Relaxed crystal structures

HgIn2(P2S6)2 (P2), relaxed in r2SCAN+rVV10:
{"group": "P2", "cell": {"a": 6.138, "b": 10.643, "c": 6.871, "beta": 106.59}, "sites": [["Hg", "1a", 0, 0.6624, 0], ["In", "1a", 0, 0.3155, 0], ["In", "1c", 0.5, 0.8497, 0], ["P", "2e", 0.052, 0.0008, 0.1704], ["P", "2e", 0.5589, 0.4964, 0.1696], ["S", "2e", 0.7645, -0.0009, 0.2558], ["S", "2e", 0.2654, 0.4885, 0.2545], ["S", "2e", 0.243, 0.1556, 0.256], ["S", "2e", 0.2499, 0.843, 0.2555], ["S", "2e", 0.7233, 0.6639, 0.2547], ["S", "2e", 0.7503, 0.3429, 0.2559]]}

ZnIn2(P2S6)2 (P2), relaxed in r2SCAN+rVV10:
{"group": "P2", "cell": {"a": 6.036, "b": 10.476, "c": 6.832, "beta": 106.53}, "sites": [["Zn", "1a", 0, 0.6652, 0], ["In", "1a", 0, 0.3177, 0], ["In", "1c", 0.5, 0.849, 0], ["P", "2e", 0.0509, 0.0002, 0.1704], ["P", "2e", 0.56, 0.4989, 0.1684], ["S", "2e", 0.7596, 0.004, 0.2565], ["S", "2e", 0.2555, 0.5031, 0.2458], ["S", "2e", 0.2512, 0.1549, 0.2574], ["S", "2e", 0.2363, 0.8329, 0.2462], ["S", "2e", 0.7468, 0.6644, 0.2435], ["S", "2e", 0.7429, 0.34, 0.2578]]}

MgIn2(P2S6)2 (P2), relaxed in r2SCAN+rVV10:
{"group": "P2", "cell": {"a": 6.075, "b": 10.535, "c": 6.853, "beta": 106.62}, "sites": [["Mg", "1a", 0, 0.6645, 0], ["In", "1a", 0, 0.3169, 0], ["In", "1c", 0.5, 0.8499, 0], ["P", "2e", 0.0512, 0.001, 0.1699], ["P", "2e", 0.5599, 0.4976, 0.168], ["S", "2e", 0.7615, 0.0031, 0.2559], ["S", "2e", 0.2591, 0.4989, 0.2477], ["S", "2e", 0.2488, 0.1553, 0.2573], ["S", "2e", 0.2394, 0.8361, 0.2476], ["S", "2e", 0.7405, 0.6638, 0.2453], ["S", "2e", 0.7453, 0.3406, 0.2572]]}

NaCdIn3(P2S6)3 (R3), relaxed in r2SCAN+rVV10:
{"group": "R3", "cell": {"a": 10.667, "c": 19.97}, "sites": [["Cd", "3a", 0, 0, -0.0027], ["Na", "3a", 0, 0, 0.3356], ["In", "9b", 0.3522, 0.0124, 0], ["P", "9b", 0.33, 0.3329, 0.0557], ["P", "9b", 0.332, 0.33, -0.0561], ["S", "9b", 0.5386, 0.4345, 0.0847], ["S", "9b", 0.2134, 0.4262, 0.0845], ["S", "9b", 0.2312, 0.1185, 0.0825], ["S", "9b", 0.4413, 0.5405, -0.085], ["S", "9b", 0.1181, 0.2349, -0.0836], ["S", "9b", 0.4356, 0.2248, -0.0844]]}

ZnIn2(P2S6)2 (P2/c), relaxed in r2SCAN+rVV10:
{"group": "P2/c", "cell": {"a": 6.038, "b": 10.47, "c": 13.686, "beta": 106.9}, "sites": [["Zn", "2e", 0, 0.6677, 0.25], ["In", "2e", 0, 0.3201, 0.25], ["In", "2f", 0.5, 0.8515, 0.25], ["P", "4g", 0.052, 0.003, 0.3352], ["P", "4g", 0.5612, 0.5014, 0.3342], ["S", "4g", 0.7611, 0.0073, 0.378], ["S", "4g", 0.2573, 0.505, 0.3729], ["S", "4g", 0.2534, 0.1577, 0.3789], ["S", "4g", 0.2375, 0.8355, 0.373], ["S", "4g", 0.7482, 0.6669, 0.3718], ["S", "4g", 0.7455, 0.3425, 0.3792]]}

SrIn2(P2S6)2 (P2), relaxed in r2SCAN+rVV10:
{"group": "P2", "cell": {"a": 6.28, "b": 10.921, "c": 6.919, "beta": 106.41}, "sites": [["Sr", "1a", 0, 0.658, 0], ["In", "1a", 0, 0.3127, 0], ["In", "1c", 0.5, 0.8545, 0], ["P", "2e", 0.052, 0.0032, 0.1691], ["P", "2e", 0.5568, 0.4923, 0.1693], ["S", "2e", 0.7712, -0.0068, 0.2567], ["S", "2e", 0.2767, 0.4717, 0.2602], ["S", "2e", 0.2289, 0.1569, 0.2563], ["S", "2e", 0.2575, 0.8541, 0.2563], ["S", "2e", 0.6957, 0.6612, 0.2574], ["S", "2e", 0.7623, 0.349, 0.2561]]}

NaInP2S6 (R3), relaxed in r2SCAN+rVV10:
{"group": "R3", "cell": {"a": 6.24, "c": 19.693}, "sites": [["In", "3a", 0, 0, 0], ["Na", "3a", 0, 0, 0.6631], ["P", "3a", 0, 0, 0.3883], ["P", "3a", 0, 0, 0.2748], ["S", "9b", 0.3155, 0.346, 0.0845], ["S", "9b", 0.659, 0.6945, -0.0875]]}
